Relaxed point defects in TeCd3Se2 (I-4m2)

Each is one defect in a periodic cell, named by the atoms that it adds and removes. Nearby atoms may have rearranged, and its site needn't be the most stable one. Unless it was free, the lattice is the bulk crystal's, which may come from another functional.

Cd in place of one Se atom (Cd28Se17Te9, charge -3, atomic moments summing to 0.5 μB), relaxed in r2SCAN+rVV10:
54
Lattice="-6.6355 -6.6355 -9.3092 -6.6355 6.6355 -9.3092 6.6355 -6.6355 -9.3092" pbc="T T T"
Cd -6.628 -5.128 -25.394
Cd -3.97 -6.284 -22.976
Cd -6.173 -4.912 -21.06
Cd -2.169 -8.921 -20.053
Cd -1.999 -4.27 -20.011
Te -8.525 -4.456 -18.908
Te -4.487 -4.485 -18.741
Te -8.767 -0.074 -18.705
Te 0 -13.226 -18.588
Te -0.102 -9.209 -18.155
Te 0.105 -4.071 -18.165
Cd -4.624 -2.25 -17.11
Cd -4.429 -6.728 -17.047
Cd 0.001 -6.643 -17.038
Cd -8.809 -2.382 -17.046
Cd 0.001 -1.625 -16.228
Se -2.269 -6.725 -15.482
Se -6.635 -6.632 -15.467
Se -2.562 -2.304 -15.497
Se -6.669 -2.205 -15.42
Se -6.61 2.205 -15.426
Se -10.727 -2.008 -15.279
Se -2.561 2.049 -15.304
Cd 2.285 -8.759 -14.056
Cd -2.233 -8.949 -14.006
Cd -2.283 -4.488 -14.048
Cd -6.635 -4.433 -13.958
Cd 2.227 -4.297 -14.005
Cd -6.639 0.001 -13.938
Cd -2.695 -0.266 -13.724
Cd 0.004 -0.124 -13.726
Se 0.051 -8.935 -12.625
Se -0.049 -4.395 -12.611
Se -8.833 -4.375 -12.444
Se -4.452 -4.41 -12.431
Se -4.444 4.387 -12.442
Se -4.718 -0.035 -12.099
Se -8.547 0.053 -12.094
Cd -0.389 -1.818 -11.647
Cd -0.005 -6.669 -11.276
Cd -4.438 -6.652 -10.996
Cd 4.441 -6.61 -10.999
Cd -4.653 -2.352 -10.705
Cd -4.439 2.297 -10.742
Te 1.918 -2.182 -9.578
Te 2.129 -6.597 -9.404
Te -2.168 -2.151 -9.414
Cd -2.018 -4.412 -7.815
Cd 2.148 -4.292 -7.76
Cd -2.204 0.111 -7.741
Se -4.073 -4.31 -6.192
Se -4.364 0.115 -6.175
Cd -0.001 -2.202 -4.656
Se -2.18 -2.214 -3.124

Cd in place of one Te atom (Cd28Se18Te8, charge +4), relaxed in r2SCAN+rVV10:
54
Lattice="-6.6355 -6.6355 -9.3092 -6.6355 6.6355 -9.3092 6.6355 -6.6355 -9.3092" pbc="T T T"
Se -4.327 -8.788 -24.685
Cd -4.381 -6.635 -23.164
Se -6.551 -6.637 -21.707
Cd -2.203 -8.817 -20.321
Cd -2.193 -4.454 -20.322
Cd -6.616 -4.391 -20.314
Te -4.392 -8.792 -18.652
Te -4.383 -4.477 -18.653
Te -8.794 -4.444 -18.617
Cd 0.14 -6.625 -17.059
Cd -4.649 -2.369 -16.979
Cd -8.832 -2.259 -16.966
Cd -4.432 -6.635 -16.913
Cd -2.398 -0.002 -16.902
Cd 0.089 -10.601 -16.542
Cd 0.092 -2.664 -16.536
Se -2.121 -6.632 -15.585
Se -6.618 -6.632 -15.463
Se 2.244 -6.633 -15.442
Se -6.687 -2.178 -15.406
Se -2.241 -2.141 -15.402
Se -2.242 2.14 -15.408
Se -10.966 2.15 -15.384
Se -6.686 2.18 -15.409
Cd -6.611 -4.442 -14.063
Cd 2.32 -8.85 -14.023
Cd -2.155 -8.684 -13.967
Cd -2.164 -4.588 -13.959
Cd 2.32 -4.425 -14.015
Cd -6.616 0.001 -13.942
Cd -2.166 0 -13.629
Se 0.068 -8.882 -12.566
Se -4.397 -4.36 -12.58
Se 0.064 -4.394 -12.564
Se -8.764 -4.361 -12.504
Se -8.789 0.001 -12.46
Se -4.458 0.002 -12.43
Cd 4.036 -6.641 -11.468
Cd -4.049 -6.637 -11.397
Cd -0.238 -6.64 -11.245
Cd 0.014 -2.25 -11.005
Cd -4.327 -2.223 -11.004
Cd -4.319 2.227 -11.01
Te 2.145 -6.634 -9.376
Te -6.594 -2.294 -9.366
Te -6.585 2.313 -9.369
Te -2.25 -6.637 -9.311
Te -2.162 -2.188 -9.307
Cd -2.196 -4.379 -7.66
Cd 1.99 -4.269 -7.67
Cd -2.193 0.002 -7.613
Cd 0.028 -2.192 -4.761
Se 2.244 -2.273 -3.281
Se -2.127 -2.278 -3.206

Cd in place of one Te atom (Cd28Se18Te8, charge -2), relaxed in r2SCAN+rVV10:
54
Lattice="-6.6355 -6.6355 -9.3092 -6.6355 6.6355 -9.3092 6.6355 -6.6355 -9.3092" pbc="T T T"
Se -4.344 -8.833 -24.582
Se -4.361 -4.435 -24.595
Cd -4.328 -6.63 -23.111
Cd -6.653 -4.419 -20.301
Cd -2.097 -8.889 -20.223
Cd -2.093 -4.372 -20.22
Te -4.416 -4.415 -18.601
Cd -0.074 0.002 -18.474
Te -0.033 -9.167 -18.368
Te -0.026 -4.088 -18.367
Cd -0.025 -6.628 -17.155
Cd -8.958 -2.098 -17.01
Cd -4.343 -2.096 -17.006
Cd -4.442 -6.638 -16.886
Cd -0.06 -11.461 -16.539
Cd -0.033 -1.799 -16.534
Se -6.651 -2.081 -15.625
Se -6.66 2.082 -15.627
Se -2.187 -6.636 -15.467
Se 2.141 -6.635 -15.475
Se -2.343 -2.208 -15.244
Se -2.357 2.205 -15.237
Cd -6.638 -4.261 -14.132
Cd 2.177 -8.791 -13.952
Cd 2.177 -4.484 -13.95
Cd -6.651 0.001 -13.97
Cd -2.209 -8.774 -13.924
Cd -2.211 -4.498 -13.923
Cd -2.366 -0.004 -13.773
Se -8.814 -4.324 -12.593
Se -4.491 -4.349 -12.56
Se -0.022 -0.001 -12.457
Se -0.009 -8.808 -12.419
Se -0.01 -4.466 -12.419
Se -8.751 0.007 -12.331
Se -4.578 0 -12.304
Cd 5.086 -6.628 -11.46
Cd -5.116 -6.644 -11.39
Cd -0.021 -2.221 -10.993
Cd -4.589 -2.267 -10.897
Cd -4.587 2.268 -10.901
Cd 0.001 -6.638 -10.833
Te -2.576 -6.641 -9.559
Te 2.569 -6.638 -9.551
Te -2.259 -2.223 -9.294
Te 2.218 -2.222 -9.293
Te -2.258 2.22 -9.297
Cd -2.33 -4.547 -7.704
Cd 2.286 -4.544 -7.699
Cd -2.24 -0.001 -7.58
Se -0.023 0.003 -6.094
Cd -0.01 -2.374 -4.826
Se -2.182 -2.298 -3.281
Se 2.142 -2.292 -3.263

Cd in place of one Te atom (Cd28Se18Te8, charge +1, atomic moments summing to 0.4 μB), relaxed in r2SCAN+rVV10:
54
Lattice="-6.6355 -6.6355 -9.3092 -6.6355 6.6355 -9.3092 6.6355 -6.6355 -9.3092" pbc="T T T"
Cd -6.635 -6.629 -27.879
Se -4.339 -8.804 -24.676
Se -4.342 -4.44 -24.667
Cd -4.372 -6.621 -23.168
Se -6.635 -6.632 -21.791
Cd -2.168 -8.86 -20.27
Cd -6.634 -4.418 -20.336
Cd -2.187 -4.417 -20.29
Te -4.421 -8.845 -18.624
Te -4.422 -4.425 -18.624
Te 0.001 -9.03 -18.5
Te 0.002 -4.258 -18.537
Cd 0.002 -6.639 -16.969
Cd -8.841 -2.183 -16.991
Cd -4.427 -2.183 -16.992
Cd -4.428 -6.637 -16.925
Cd -0.002 -11.172 -16.618
Cd 0.002 -2.221 -16.595
Se -2.203 -6.618 -15.454
Se 2.206 -6.62 -15.453
Se -6.634 -2.15 -15.513
Se -6.636 2.142 -15.52
Se -6.634 -6.634 -15.443
Se -2.294 -2.167 -15.368
Se -2.294 2.197 -15.355
Cd -6.634 -4.37 -14.08
Cd -2.184 -8.807 -13.974
Cd 2.189 -8.811 -13.974
Cd -2.204 -4.435 -13.965
Cd 2.204 -4.437 -13.965
Cd -6.635 -0.001 -13.972
Cd -2.262 0.016 -13.86
Se 0.002 -8.823 -12.47
Se -8.809 -4.365 -12.545
Se -4.46 -4.367 -12.544
Se 0 -4.43 -12.48
Se -8.783 -0.007 -12.416
Se -4.486 -0.009 -12.416
Cd -4.572 -6.658 -11.277
Cd 4.567 -6.655 -11.277
Cd -0.001 -6.625 -10.964
Cd -4.466 -2.226 -10.961
Cd 0.001 -2.211 -11.023
Cd -4.444 2.218 -10.984
Te -2.398 -6.631 -9.422
Te 2.396 -6.63 -9.421
Te -2.213 -2.209 -9.315
Te -2.211 2.21 -9.315
Cd -2.22 -4.448 -7.671
Cd 2.22 -4.447 -7.668
Cd -2.205 -0.001 -7.616
Cd 0.001 -2.272 -4.785
Se -2.179 -2.285 -3.259
Se 2.183 -2.286 -3.262

Cd in place of one Te atom (Cd28Se18Te8, charge -1, atomic moments summing to 0.5 μB), relaxed in r2SCAN+rVV10:
54
Lattice="-6.6355 -6.6355 -9.3092 -6.6355 6.6355 -9.3092 6.6355 -6.6355 -9.3092" pbc="T T T"
Se -4.339 -8.825 -24.585
Se -4.351 -4.44 -24.595
Cd -4.327 -6.629 -23.102
Cd -6.653 -4.42 -20.303
Cd -2.108 -8.893 -20.219
Cd -2.103 -4.369 -20.215
Te -4.42 -4.415 -18.603
Cd -0.07 0.004 -18.478
Te -0.031 -9.142 -18.368
Te -0.024 -4.115 -18.366
Cd -0.027 -6.63 -17.099
Cd -8.947 -2.098 -17.02
Cd -4.355 -2.095 -17.02
Cd -4.448 -6.639 -16.9
Cd -0.048 -11.452 -16.512
Cd -0.027 -1.811 -16.509
Se -6.651 -2.076 -15.621
Se -6.659 2.077 -15.624
Se -2.201 -6.634 -15.457
Se 2.155 -6.634 -15.467
Se -2.344 -2.198 -15.258
Se -2.355 2.199 -15.25
Cd -6.642 -4.262 -14.141
Cd -6.654 0 -13.965
Cd -2.208 -8.784 -13.925
Cd 2.165 -8.795 -13.949
Cd -2.211 -4.485 -13.925
Cd 2.167 -4.477 -13.946
Cd -2.362 -0.003 -13.775
Se -8.817 -4.324 -12.598
Se -4.493 -4.344 -12.566
Se -0.022 -0.001 -12.459
Se -0.014 -8.807 -12.417
Se -0.015 -4.464 -12.418
Se -8.751 0.006 -12.325
Se -4.572 -0.001 -12.308
Cd 5.067 -6.631 -11.463
Cd -5.099 -6.645 -11.4
Cd -0.019 -2.218 -10.993
Cd -4.576 -2.266 -10.895
Cd -4.575 2.265 -10.9
Cd -0.004 -6.637 -10.826
Te -2.587 -6.641 -9.558
Te 2.574 -6.637 -9.554
Te -2.253 -2.222 -9.295
Te 2.215 -2.226 -9.294
Te -2.254 2.221 -9.298
Cd -2.319 -4.545 -7.715
Cd 2.274 -4.546 -7.708
Cd -2.23 -0.001 -7.593
Se -0.021 0.002 -6.097
Cd -0.015 -2.372 -4.836
Se -2.185 -2.303 -3.286
Se 2.139 -2.298 -3.27

One interstitial Cd atom (Cd76Se50Te25, charge +2), relaxed in r2SCAN+rVV10:
151
Lattice="-11.0592 -11.0592 -9.3092 -11.0592 11.0592 -9.3092 11.0592 -11.0592 -9.3092" pbc="T T T"
Se -8.846 -8.859 -24.754
Se -13.27 -8.844 -24.766
Se -8.787 -13.271 -24.708
Cd -8.828 -11.038 -23.26
Cd -13.273 -6.629 -23.278
Cd -8.87 -6.647 -23.302
Se -6.615 -15.482 -21.791
Se -6.624 -11.064 -21.803
Se -6.633 -6.675 -21.842
Se -11.061 -6.635 -21.814
Cd -6.86 -4.422 -20.533
Cd -11.07 -8.851 -20.352
Cd -2.206 -4.423 -20.421
Cd -2.209 -17.688 -20.328
Cd -6.624 -13.269 -20.318
Cd -2.209 -13.277 -20.326
Cd -6.647 -8.865 -20.323
Cd -2.204 -8.864 -20.35
Cd -15.481 -4.423 -20.331
Cd -11.073 -4.423 -20.334
Te -4.542 -4.426 -18.67
Te -4.412 -17.688 -18.616
Te -0.007 -17.689 -18.615
Te -8.831 -13.268 -18.611
Te -4.415 -13.276 -18.617
Te -0.004 -13.275 -18.617
Te -8.86 -8.856 -18.639
Te -4.413 -8.875 -18.644
Te -13.27 -8.844 -18.64
Te -13.274 -4.425 -18.631
Te -8.856 -4.424 -18.616
Cd -2.22 -4.423 -17.083
Cd 0.011 -19.892 -16.917
Cd -4.418 -15.482 -16.909
Cd -0.004 -15.481 -16.909
Cd -8.852 -11.054 -16.917
Cd -4.432 -11.076 -16.916
Cd 0.01 -11.075 -16.914
Cd -8.887 -6.657 -16.931
Cd -4.585 -6.737 -16.923
Cd 0.153 -6.736 -16.906
Cd -13.272 -6.636 -16.93
Cd -17.658 -2.189 -16.926
Cd -13.272 -2.214 -16.931
Cd -8.887 -2.193 -16.929
Cd -4.585 -2.112 -16.922
Cd 0.154 -2.113 -16.908
Se -2.212 -11.062 -15.455
Se -2.217 -6.591 -15.458
Se -2.216 -2.255 -15.458
Se -6.63 -15.482 -15.432
Se -2.211 -15.482 -15.433
Se 2.209 -15.481 -15.431
Se -11.06 -11.045 -15.441
Se -6.636 -11.046 -15.447
Se 2.213 -11.045 -15.444
Se -15.47 -6.63 -15.439
Se -11.073 -6.63 -15.44
Se -6.697 -6.635 -15.405
Se 2.272 -6.635 -15.398
Se -15.47 -2.216 -15.439
Se -11.073 -2.217 -15.44
Se -6.697 -2.214 -15.404
Se -15.477 2.202 -15.438
Se -11.06 2.2 -15.441
Se -6.635 2.2 -15.447
Cd -6.614 -13.259 -13.993
Cd -2.213 -13.276 -13.968
Cd 2.19 -13.257 -13.992
Cd -6.654 -8.867 -13.953
Cd -11.059 -8.837 -13.971
Cd -15.475 -4.423 -13.966
Cd -11.064 -4.423 -13.966
Cd -15.478 -0.008 -13.971
Cd -11.058 -0.009 -13.971
Cd -6.654 0.02 -13.954
Cd -15.473 4.422 -13.997
Cd -11.063 4.419 -14.001
Cd -6.615 4.413 -13.993
Cd -2.217 -8.941 -13.912
Cd 2.23 -8.868 -13.949
Cd -6.662 -4.424 -13.939
Cd 2.242 -4.424 -13.936
Cd -2.216 0.094 -13.913
Cd -2.215 -4.423 -13.76
Se -4.423 -13.27 -12.503
Se -0.001 -13.27 -12.504
Se -8.847 -13.23 -12.529
Se 4.426 -13.229 -12.533
Se -13.268 -8.838 -12.501
Se -8.856 -8.842 -12.492
Se -4.429 -8.823 -12.507
Se 0.001 -8.823 -12.511
Se 4.434 -8.842 -12.492
Se -13.269 -4.423 -12.498
Se -8.864 -4.424 -12.483
Se -4.467 -4.423 -12.455
Se 0.04 -4.423 -12.461
Se -13.268 -0.01 -12.501
Se -8.856 -0.004 -12.491
Se -4.43 -0.024 -12.508
Se 0.002 -0.025 -12.512
Se -13.267 4.412 -12.503
Se -8.848 4.382 -12.53
Se -4.424 4.424 -12.504
Cd -8.634 6.635 -11.219
Cd -4.409 -11.057 -11.037
Cd -0.012 -11.056 -11.04
Cd -8.829 -11.04 -11.009
Cd 4.406 -11.041 -11.011
Cd 8.851 -11.043 -11.041
Cd -8.857 -6.636 -11.008
Cd -4.434 -6.645 -10.977
Cd 0.012 -6.644 -10.984
Cd 4.438 -6.635 -11.009
Cd -8.855 -2.212 -11.009
Cd -4.435 -2.2 -10.976
Cd 0.01 -2.201 -10.982
Cd -8.829 2.194 -11.007
Cd -4.411 2.211 -11.04
Te -2.209 -11.061 -9.325
Te 2.195 -11.051 -9.325
Te -11.063 -11.039 -9.329
Te -6.618 -11.049 -9.323
Te 6.643 -11.032 -9.335
Te -6.652 -6.636 -9.299
Te -2.209 -6.638 -9.304
Te 2.229 -6.637 -9.303
Te -6.653 -2.204 -9.296
Te -2.21 -2.203 -9.303
Te -11.062 2.189 -9.325
Te -6.618 2.205 -9.323
Te -10.945 6.634 -9.347
Te -6.637 6.637 -9.302
Cd -2.211 -8.86 -7.611
Cd -6.627 -8.848 -7.602
Cd 2.207 -8.849 -7.607
Cd 6.627 -8.831 -7.608
Cd -6.644 -4.421 -7.602
Cd -2.21 -4.421 -7.61
Cd 2.223 -4.423 -7.604
Cd -6.626 0.008 -7.599
Cd -2.211 0.019 -7.61
Cd -6.6 4.405 -7.616
Se -4.423 -4.422 -6.135
Se 0.003 -4.423 -6.135
Se -4.417 0.013 -6.127
Cd -4.413 -2.208 -4.687
Cd -0.003 -2.205 -4.691
Cd -4.42 2.222 -4.66
Se -2.207 -2.2 -3.195

Te in place of one Cd atom (Cd74Se50Te26, charge +2), relaxed in r2SCAN+rVV10:
150
Lattice="-11.0592 -11.0592 -9.3092 -11.0592 11.0592 -9.3092 11.0592 -11.0592 -9.3092" pbc="T T T"
Te -11.057 -11.054 -27.903
Se -8.59 -8.848 -24.761
Se -8.805 -13.262 -24.725
Cd -8.799 -11.082 -23.232
Cd -13.319 -6.609 -23.237
Cd -8.799 -6.609 -23.236
Se -11.059 -11.024 -21.86
Se -11.059 -6.671 -21.863
Se -6.622 -15.474 -21.816
Se -6.6 -11.048 -21.793
Se -6.601 -6.642 -21.795
Cd -2.327 -17.726 -20.382
Cd -11.059 -4.453 -20.366
Cd -6.635 -13.275 -20.325
Cd -2.221 -13.27 -20.309
Cd -11.059 -8.847 -20.323
Cd -6.609 -8.845 -20.299
Cd -2.204 -8.844 -20.313
Cd -15.481 -4.416 -20.324
Cd -6.636 -4.417 -20.324
Cd -2.221 -4.419 -20.308
Te -4.456 -17.652 -18.618
Te 0.005 -17.685 -18.612
Te -4.431 -13.256 -18.615
Te 0 -13.332 -18.607
Te -8.843 -8.844 -18.635
Te -4.406 -8.848 -18.598
Te 0 -8.841 -18.603
Te -13.258 -4.426 -18.646
Te -8.859 -4.427 -18.646
Te -4.43 -4.434 -18.613
Te 0.001 -4.348 -18.604
Te -17.65 -0.038 -18.62
Te -4.467 -0.038 -18.619
Cd -4.468 -15.442 -16.897
Cd -8.838 -11.058 -16.937
Cd -4.419 -11.055 -16.895
Cd 0.002 -11.078 -16.928
Cd -13.278 -6.63 -16.936
Cd -8.837 -6.631 -16.936
Cd -4.42 -6.639 -16.899
Cd 0.002 -6.603 -16.928
Cd -17.65 -2.247 -16.895
Cd -13.254 -2.218 -16.939
Cd -8.862 -2.217 -16.939
Cd -4.466 -2.247 -16.896
Te 0.001 -19.892 -16.802
Cd 0 -15.427 -16.774
Cd 0.002 -2.26 -16.761
Se -11.058 -6.626 -15.467
Se -2.466 2.211 -15.451
Se -2.25 -15.49 -15.423
Se 2.251 -15.489 -15.422
Se -6.644 -11.062 -15.438
Se -2.201 -11.064 -15.441
Se 2.205 -11.063 -15.44
Se -15.471 -6.63 -15.437
Se -6.643 -6.63 -15.438
Se -2.202 -6.627 -15.443
Se 2.206 -6.627 -15.442
Se -15.447 -2.222 -15.427
Se -11.058 -2.214 -15.441
Se -6.668 -2.221 -15.427
Se -2.251 -2.202 -15.416
Se -15.384 2.215 -15.397
Se -11.058 2.215 -15.412
Se -6.731 2.216 -15.399
Cd -6.654 -13.258 -13.955
Cd -2.213 -13.256 -13.959
Cd 2.216 -13.255 -13.958
Cd -11.058 -8.846 -14.043
Cd -6.6 -8.846 -13.997
Cd -2.193 -8.845 -13.983
Cd 2.199 -8.844 -13.981
Cd -15.464 -4.432 -13.957
Cd -11.057 -4.427 -13.99
Cd -6.649 -4.432 -13.959
Cd -2.214 -4.438 -13.957
Cd 2.221 -4.438 -13.955
Cd -15.449 -0.017 -13.956
Cd -11.059 -0.008 -13.962
Cd -6.667 -0.016 -13.957
Cd -15.449 4.448 -13.956
Cd -11.058 4.439 -13.963
Cd -6.667 4.447 -13.957
Cd -2.259 -0.024 -13.923
Se -4.431 -13.279 -12.51
Se 0.001 -13.285 -12.508
Se 4.434 -13.279 -12.509
Se -13.259 -8.844 -12.537
Se -8.854 -8.846 -12.541
Se -4.411 -8.846 -12.509
Se 0.002 -8.845 -12.5
Se 4.417 -8.845 -12.507
Se -13.246 -4.436 -12.473
Se -8.868 -4.436 -12.475
Se -4.431 -4.414 -12.509
Se 0.002 -4.41 -12.511
Se -13.255 -0.007 -12.471
Se -8.862 -0.007 -12.472
Se -4.458 0.01 -12.483
Se -13.254 4.437 -12.471
Se -8.862 4.436 -12.471
Se -4.457 4.417 -12.485
Cd -4.39 -11.066 -11.051
Cd -8.728 -11.018 -11.069
Cd 8.73 -11.016 -11.066
Cd -8.722 -6.669 -11.078
Cd 0.001 -2.186 -11.057
Cd 0.001 -11.065 -11.037
Cd 4.392 -11.065 -11.05
Cd -4.385 -6.628 -11.049
Cd 0.007 -6.626 -11.037
Cd 4.401 -6.628 -11.045
Cd -8.837 -2.212 -11
Cd -4.422 -2.218 -11.016
Cd -8.855 2.214 -11.004
Cd -4.449 2.215 -10.99
Cd -8.837 6.639 -10.999
Te -2.201 -11.06 -9.323
Te 2.204 -11.059 -9.322
Te -6.59 -6.593 -9.314
Te -2.196 -6.628 -9.323
Te 2.209 -6.626 -9.321
Te -6.626 -2.197 -9.305
Te -2.199 -2.203 -9.338
Te 2.201 -2.202 -9.338
Te -6.652 2.211 -9.289
Te -2.215 2.215 -9.325
Te -6.627 6.625 -9.304
Cd -6.376 -8.845 -7.711
Cd 6.382 -8.844 -7.71
Cd -2.157 -8.844 -7.632
Cd 2.159 -8.843 -7.631
Cd -6.588 -4.384 -7.587
Cd -2.193 -4.411 -7.63
Cd 2.195 -4.408 -7.629
Cd -6.635 0.004 -7.585
Cd -2.219 0 -7.628
Cd -6.635 4.42 -7.59
Se 0.001 -0.006 -6.16
Se -4.386 -4.407 -6.118
Se 0.001 -4.414 -6.129
Se 4.39 -4.407 -6.118
Se -4.412 -0.002 -6.126
Cd 0 -2.201 -4.677
Cd -4.454 2.214 -4.685
Cd -4.403 -2.199 -4.645
Se -2.187 -2.19 -3.158
Se 2.189 -2.192 -3.161

One Cd vacancy (Cd74Se50Te25, charge -2), loosely relaxed in r2SCAN+rVV10:
149
Lattice="-11.0592 -11.0592 -9.3092 -11.0592 11.0592 -9.3092 11.0592 -11.0592 -9.3092" pbc="T T T"
Se -13.117 -8.848 -24.907
Se -9 -8.847 -24.905
Se -8.864 -13.239 -24.747
Cd -8.837 -10.932 -23.37
Cd -13.279 -6.764 -23.37
Cd -8.834 -6.764 -23.368
Se -11.06 -11.056 -21.853
Se -11.058 -6.641 -21.853
Se -6.645 -11.062 -21.811
Se -15.471 -6.634 -21.811
Se -6.644 -6.634 -21.809
Cd -11.059 -8.85 -20.39
Cd -11.058 -4.465 -20.364
Cd -6.633 -13.266 -20.328
Cd -2.204 -13.286 -20.308
Cd -6.636 -8.849 -20.337
Cd -2.213 -8.847 -20.314
Cd -15.484 -4.43 -20.328
Cd -6.632 -4.43 -20.327
Cd -2.2 -4.407 -20.308
Cd -2.047 -17.695 -20.193
Te -4.43 -13.286 -18.604
Te 0 -13.326 -18.591
Te -13.257 -8.849 -18.632
Te -8.861 -8.849 -18.632
Te -4.43 -8.848 -18.605
Te 0 -8.844 -18.602
Te -17.69 -4.407 -18.607
Te -13.26 -4.426 -18.622
Te -8.857 -4.427 -18.621
Te -4.427 -4.406 -18.606
Te 0.001 -4.362 -18.588
Te -0.001 -21.752 -18.395
Te 0.001 -18.049 -18.4
Cd 0 -15.669 -17.008
Cd -0.001 -2.017 -17.008
Cd -4.401 -15.529 -16.906
Cd -8.852 -11.053 -16.909
Cd -4.431 -11.07 -16.901
Cd 0 -11.092 -16.922
Cd -13.267 -6.643 -16.911
Cd -8.851 -6.643 -16.911
Cd -4.431 -6.623 -16.904
Cd 0 -6.598 -16.921
Cd -17.718 -2.166 -16.906
Cd -13.276 -2.215 -16.909
Cd -8.844 -2.215 -16.909
Cd -4.401 -2.164 -16.907
Se -6.636 -15.475 -15.423
Se -2.195 -15.516 -15.438
Se 2.196 -15.516 -15.438
Se -11.059 -11.052 -15.419
Se -6.643 -11.053 -15.419
Se -2.209 -11.069 -15.429
Se 2.209 -11.069 -15.43
Se -11.059 -6.639 -15.421
Se -6.642 -6.641 -15.42
Se -2.211 -6.627 -15.431
Se 2.211 -6.627 -15.431
Se -15.482 -2.218 -15.424
Se -11.06 -2.217 -15.425
Se -6.637 -2.217 -15.425
Se -2.196 -2.179 -15.438
Se -15.474 2.212 -15.435
Se -11.059 2.213 -15.426
Se -6.646 2.213 -15.434
Cd -2.222 0.128 -14.061
Cd -2.209 -13.317 -13.992
Cd 2.209 -13.318 -13.993
Cd -2.214 -8.847 -13.972
Cd 2.214 -8.847 -13.972
Cd -2.208 -4.379 -13.992
Cd 2.208 -4.379 -13.992
Cd -15.486 0.005 -13.959
Cd -11.06 -0.003 -13.954
Cd -6.633 0.005 -13.959
Cd -15.485 4.419 -13.959
Cd -11.058 4.429 -13.954
Cd -6.631 4.42 -13.958
Cd -6.657 -13.266 -13.937
Cd -11.059 -8.845 -13.909
Cd -6.675 -8.847 -13.917
Cd -15.465 -4.428 -13.938
Cd -11.06 -4.428 -13.934
Cd -6.653 -4.426 -13.939
Se -4.417 -13.274 -12.5
Se 0 -13.28 -12.501
Se 4.417 -13.273 -12.5
Se -8.857 -13.239 -12.454
Se -4.419 -8.847 -12.497
Se 0 -8.847 -12.496
Se 4.419 -8.847 -12.498
Se -13.264 -4.45 -12.456
Se -8.855 -4.448 -12.457
Se -4.416 -4.421 -12.5
Se 0 -4.417 -12.501
Se 4.416 -4.422 -12.5
Se -13.269 -0.005 -12.479
Se -8.85 -0.003 -12.479
Se -4.414 -0.002 -12.502
Se -13.268 4.43 -12.479
Se -8.849 4.432 -12.479
Se -13.261 -8.846 -12.439
Se -8.858 -8.844 -12.438
Cd 0 -2.173 -11.055
Cd -4.454 -11.064 -11.008
Cd -0.001 -11.071 -11.025
Cd 4.451 -11.064 -11.008
Cd -4.452 -6.631 -11.007
Cd 0 -6.625 -11.022
Cd 4.453 -6.631 -11.007
Cd -8.855 -2.225 -10.998
Cd -4.426 -2.206 -11.019
Cd -8.845 2.214 -11.004
Cd -4.423 2.212 -11.029
Cd -8.858 6.654 -10.999
Cd -9.015 -11.053 -10.882
Cd 9.012 -11.055 -10.881
Cd -9.011 -6.631 -10.884
Te -2.215 -11.061 -9.313
Te 2.212 -11.061 -9.313
Te -6.653 -11.032 -9.317
Te 6.65 -11.03 -9.317
Te -6.652 -6.664 -9.316
Te 6.653 -6.664 -9.316
Te -2.214 -6.631 -9.313
Te 2.214 -6.631 -9.313
Te -6.63 -2.227 -9.296
Te -2.202 -2.208 -9.313
Te 2.202 -2.208 -9.313
Te -6.628 2.211 -9.297
Cd -2.214 -8.846 -7.602
Cd 2.214 -8.846 -7.602
Cd -6.657 -4.47 -7.597
Cd -2.215 -4.418 -7.599
Cd 2.217 -4.418 -7.598
Cd -6.628 -0.012 -7.592
Cd -2.207 0.006 -7.6
Cd -6.628 4.436 -7.595
Cd -6.718 -8.849 -7.522
Cd 6.717 -8.847 -7.52
Se -4.421 -4.417 -6.114
Se 0 -4.416 -6.114
Se -4.417 0.006 -6.111
Se -4.417 4.418 -6.111
Cd -4.403 -2.207 -4.628
Cd 0 -2.204 -4.624
Cd -4.384 2.212 -4.608
Se -2.203 -2.181 -3.145
